Relaxed structures from a DFT study of the etch step SF4(g) → F (on 1 Mg) + SF3 (on 2 Mg and 1 O) (SF4 breaking its S-F bond) on bare MgO(100)

They can include metastable forms, forms that only their symmetry keeps from distorting, and reference structures, such as a clean host or a free molecule. Many lattices were held, and may come from another functional. Learned potentials proposed many of the starting structures, and made any amorphous part.

A slab (4 F, 48 Mg, 48 O and 1 S atoms), relaxed in r2SCAN+rVV10 with the first 32 atoms held:
101
Lattice="11.8655 0 0 0 11.8655 0 0 0 22.5" pbc="T T F"
O 1.464 1.476 6
O 4.431 1.476 6
O 7.397 1.476 6
O 10.364 1.476 6
Mg 2.948 2.96 6.04
Mg 5.915 2.96 6.04
Mg 8.881 2.96 6.04
Mg 11.847 2.96 6.04
O 1.464 4.442 6
O 4.431 4.442 6
O 7.397 4.442 6
O 10.364 4.442 6
Mg 2.948 5.926 6.04
Mg 5.915 5.926 6.04
Mg 8.881 5.926 6.04
Mg 11.847 5.926 6.04
O 1.464 7.408 6
O 4.431 7.408 6
O 7.397 7.408 6
O 10.364 7.408 6
Mg 2.948 8.892 6.04
Mg 5.915 8.892 6.04
Mg 8.881 8.892 6.04
Mg 11.847 8.892 6.04
O 1.464 10.375 6
O 4.431 10.375 6
O 7.397 10.375 6
O 10.364 10.375 6
Mg 2.948 11.859 6.04
Mg 5.915 11.859 6.04
Mg 8.881 11.859 6.04
Mg 11.847 11.859 6.04
Mg 1.441 1.451 7.996
O 0.007 0.017 8.138
Mg 4.427 1.465 8.132
Mg 7.406 1.472 8.109
O 2.923 2.933 8.138
O 5.907 2.965 8.11
O 8.884 2.963 8.115
Mg 1.455 4.436 8.132
Mg 7.408 4.446 8.111
Mg 10.36 4.441 8.123
Mg 4.46 4.472 8.088
O 2.954 5.918 8.11
O 5.921 5.932 8.103
O 8.881 5.922 8.108
O 11.852 5.911 8.116
Mg 1.461 7.417 8.11
Mg 4.435 7.418 8.111
Mg 7.402 7.414 8.102
Mg 10.361 7.413 8.114
O 2.952 8.895 8.114
O 5.911 8.892 8.108
O 8.866 8.876 8.09
O 11.852 8.882 8.109
Mg 4.431 10.371 8.124
Mg 7.403 10.371 8.114
Mg 10.366 10.377 8.114
O 5.901 11.862 8.116
O 8.871 11.863 8.109
O 2.919 0.028 8.182
Mg 10.381 1.454 8.168
O 0.017 2.929 8.182
Mg 1.444 10.391 8.169
Mg 3.105 3.114 10.139
O 10.289 10.299 10.12
O 4.389 1.519 10.215
O 7.379 1.476 10.221
O 10.351 1.491 10.223
Mg 5.949 2.968 10.181
Mg 8.86 2.951 10.194
O 1.509 4.398 10.216
O 7.402 4.444 10.221
O 4.482 4.492 10.209
O 10.341 4.476 10.23
Mg 5.936 5.947 10.183
Mg 8.882 5.934 10.189
Mg 11.843 5.945 10.19
Mg 2.958 5.958 10.181
O 1.466 7.389 10.221
O 4.434 7.412 10.221
O 7.397 7.408 10.219
O 10.364 7.394 10.217
Mg 2.94 8.87 10.194
Mg 5.925 8.891 10.19
Mg 8.872 8.882 10.177
Mg 11.828 8.884 10.212
O 1.482 10.36 10.223
O 4.467 10.35 10.23
O 7.384 10.374 10.217
Mg 8.874 11.838 10.212
Mg 5.936 11.853 10.19
Mg 11.712 3.051 10.353
Mg 3.042 11.722 10.354
Mg 11.656 11.665 10.579
O 1.409 1.415 10.951
F 2.936 0.438 12.388
S 1.806 1.814 12.371
F 0.426 2.939 12.388
F 11.43 11.441 12.375
F 1.082 1.088 13.515

A slab (4 F, 48 Mg, 48 O and 1 S atoms), relaxed in r2SCAN+rVV10 with the first 32 atoms held:
101
Lattice="11.8655 0 0 0 11.8655 0 0 0 22.5" pbc="T T F"
O 1.464 1.476 6
O 4.431 1.476 6
O 7.397 1.476 6
O 10.364 1.476 6
Mg 2.948 2.96 6.04
Mg 5.915 2.96 6.04
Mg 8.881 2.96 6.04
Mg 11.847 2.96 6.04
O 1.464 4.442 6
O 4.431 4.442 6
O 7.397 4.442 6
O 10.364 4.442 6
Mg 2.948 5.926 6.04
Mg 5.915 5.926 6.04
Mg 8.881 5.926 6.04
Mg 11.847 5.926 6.04
O 1.464 7.408 6
O 4.431 7.408 6
O 7.397 7.408 6
O 10.364 7.408 6
Mg 2.948 8.892 6.04
Mg 5.915 8.892 6.04
Mg 8.881 8.892 6.04
Mg 11.847 8.892 6.04
O 1.464 10.375 6
O 4.431 10.375 6
O 7.397 10.375 6
O 10.364 10.375 6
Mg 2.948 11.859 6.04
Mg 5.915 11.859 6.04
Mg 8.881 11.859 6.04
Mg 11.847 11.859 6.04
Mg 1.47 1.472 8.049
O 2.929 0.011 8.146
Mg 4.43 1.476 8.133
Mg 7.397 1.477 8.109
Mg 10.365 1.47 8.13
O 0.001 2.94 8.137
O 5.914 2.962 8.107
O 8.885 2.963 8.108
Mg 1.47 4.441 8.131
Mg 4.435 4.447 8.117
Mg 7.395 4.445 8.112
Mg 10.353 4.454 8.106
O 2.948 5.922 8.111
O 5.917 5.928 8.107
O 8.878 5.928 8.108
O 11.844 5.922 8.108
Mg 1.465 7.41 8.109
Mg 4.434 7.408 8.113
Mg 7.397 7.411 8.11
Mg 10.361 7.41 8.112
O 2.952 8.891 8.106
O 5.916 8.89 8.109
O 8.878 8.89 8.108
O 11.843 8.891 8.108
Mg 1.464 10.375 8.133
Mg 4.437 10.37 8.114
Mg 7.398 10.372 8.113
Mg 10.36 10.371 8.117
O 5.916 11.854 8.106
O 8.884 11.858 8.111
O 0.001 0.014 8.153
O 2.927 2.94 8.153
O 4.449 1.469 10.194
O 7.402 1.476 10.218
O 10.364 1.494 10.212
Mg 5.929 2.957 10.187
Mg 8.865 2.96 10.185
Mg 11.769 3.039 10.19
O 1.447 4.443 10.212
O 7.399 4.443 10.22
O 4.457 4.469 10.213
O 10.344 4.461 10.218
Mg 2.948 5.938 10.19
Mg 5.917 5.931 10.187
Mg 8.876 5.932 10.187
Mg 11.845 5.941 10.185
O 1.464 7.403 10.217
O 4.43 7.409 10.221
O 7.397 7.408 10.224
O 10.364 7.407 10.221
Mg 2.947 8.878 10.185
Mg 5.919 8.889 10.189
Mg 8.875 8.889 10.187
Mg 11.851 8.879 10.187
O 1.472 10.358 10.194
O 4.452 10.354 10.22
O 7.397 10.376 10.221
O 10.337 10.35 10.213
Mg 5.927 11.859 10.185
Mg 8.87 11.859 10.19
Mg 3.041 3.038 10.292
Mg 3.024 11.783 10.254
Mg 11.769 11.766 10.292
O 1.455 1.485 10.525
F 0.229 0.197 12.29
F 2.541 0.401 12.279
S 1.359 1.581 12.306
F 2.74 2.714 12.288
F 1.518 1.425 13.956

A slab (4 F, 48 Mg, 48 O and 1 S atoms), relaxed in r2SCAN+rVV10 with the first 32 atoms held:
101
Lattice="11.8655 0 0 0 11.8655 0 0 0 22.5" pbc="T T F"
O 1.464 1.476 6
O 4.431 1.476 6
O 7.397 1.476 6
O 10.364 1.476 6
Mg 2.948 2.96 6.04
Mg 5.915 2.96 6.04
Mg 8.881 2.96 6.04
Mg 11.847 2.96 6.04
O 1.464 4.442 6
O 4.431 4.442 6
O 7.397 4.442 6
O 10.364 4.442 6
Mg 2.948 5.926 6.04
Mg 5.915 5.926 6.04
Mg 8.881 5.926 6.04
Mg 11.847 5.926 6.04
O 1.464 7.408 6
O 4.431 7.408 6
O 7.397 7.408 6
O 10.364 7.408 6
Mg 2.948 8.892 6.04
Mg 5.915 8.892 6.04
Mg 8.881 8.892 6.04
Mg 11.847 8.892 6.04
O 1.464 10.375 6
O 4.431 10.375 6
O 7.397 10.375 6
O 10.364 10.375 6
Mg 2.948 11.859 6.04
Mg 5.915 11.859 6.04
Mg 8.881 11.859 6.04
Mg 11.847 11.859 6.04
O 0 0.011 8.146
Mg 1.461 1.472 8.053
Mg 4.43 1.47 8.13
Mg 7.398 1.477 8.108
Mg 10.364 1.476 8.133
O 2.929 2.94 8.137
O 5.91 2.962 8.108
O 8.881 2.963 8.107
Mg 1.46 4.441 8.13
Mg 7.399 4.445 8.112
Mg 10.36 4.447 8.116
Mg 4.441 4.454 8.106
O 2.951 5.922 8.108
O 5.917 5.928 8.108
O 8.878 5.928 8.108
O 11.847 5.922 8.111
Mg 1.465 7.41 8.108
Mg 4.434 7.41 8.111
Mg 7.399 7.411 8.11
Mg 10.362 7.408 8.112
O 2.952 8.891 8.107
O 5.917 8.889 8.108
O 8.88 8.89 8.109
O 11.843 8.891 8.106
Mg 1.466 10.375 8.133
Mg 4.435 10.371 8.116
Mg 7.397 10.372 8.113
Mg 10.359 10.371 8.114
O 5.911 11.858 8.111
O 8.88 11.854 8.106
O 2.929 0.013 8.153
O 0.002 2.94 8.153
O 4.431 1.494 10.212
O 7.393 1.476 10.217
O 10.346 1.471 10.194
Mg 3.027 3.039 10.19
Mg 5.929 2.96 10.185
Mg 8.866 2.957 10.186
O 1.482 4.443 10.212
O 7.395 4.443 10.22
O 4.45 4.461 10.218
O 10.339 4.469 10.213
Mg 2.949 5.94 10.185
Mg 5.92 5.932 10.186
Mg 8.878 5.931 10.187
Mg 11.847 5.938 10.189
O 1.466 7.403 10.217
O 4.432 7.407 10.22
O 7.398 7.409 10.223
O 10.365 7.41 10.221
Mg 2.946 8.877 10.186
Mg 5.92 8.889 10.187
Mg 8.877 8.889 10.188
Mg 11.85 8.88 10.184
O 4.458 10.35 10.213
O 1.459 10.357 10.194
O 7.399 10.377 10.221
O 10.344 10.355 10.221
Mg 5.926 11.859 10.19
Mg 8.869 11.861 10.184
Mg 11.754 3.039 10.29
Mg 3.026 11.765 10.291
Mg 11.772 11.783 10.254
O 1.473 1.485 10.518
F 2.704 0.201 12.286
F 0.393 0.402 12.277
S 1.572 1.583 12.303
F 0.191 2.712 12.289
F 1.419 1.425 13.952
